Relaxed point defects in NdPt2B2C (I4/mmm)

Each is one defect in a periodic cell, named by the atoms that it adds and removes. Nearby atoms may have rearranged, and its site needn't be the most stable one. Unless it was free, the lattice is the bulk crystal's, which may come from another functional.

One interstitial H atom (B4C2HNd2Pt4), relaxed in r2SCAN with the lattice free:
13
Lattice="3.781 3.9343 0 3.7886 -3.9415 0 -5.6828 5.9123 -5.4262" pbc="T T T"
C -3.674 3.915 -5.378
H -1.283 3.927 -5.378
C -0.174 3.942 -5.378
Nd 1.815 5.769 -5.378
Nd -1.93 6.029 -5.378
B -3.723 3.937 -3.902
B 0.091 3.928 -3.834
Pt 1.957 3.931 -2.772
Pt 1.961 -0.015 -2.655
Pt 0.067 1.956 -2.675
Pt 3.851 1.96 -2.559
B 1.985 1.957 -1.497
B 1.96 -1.975 -1.428
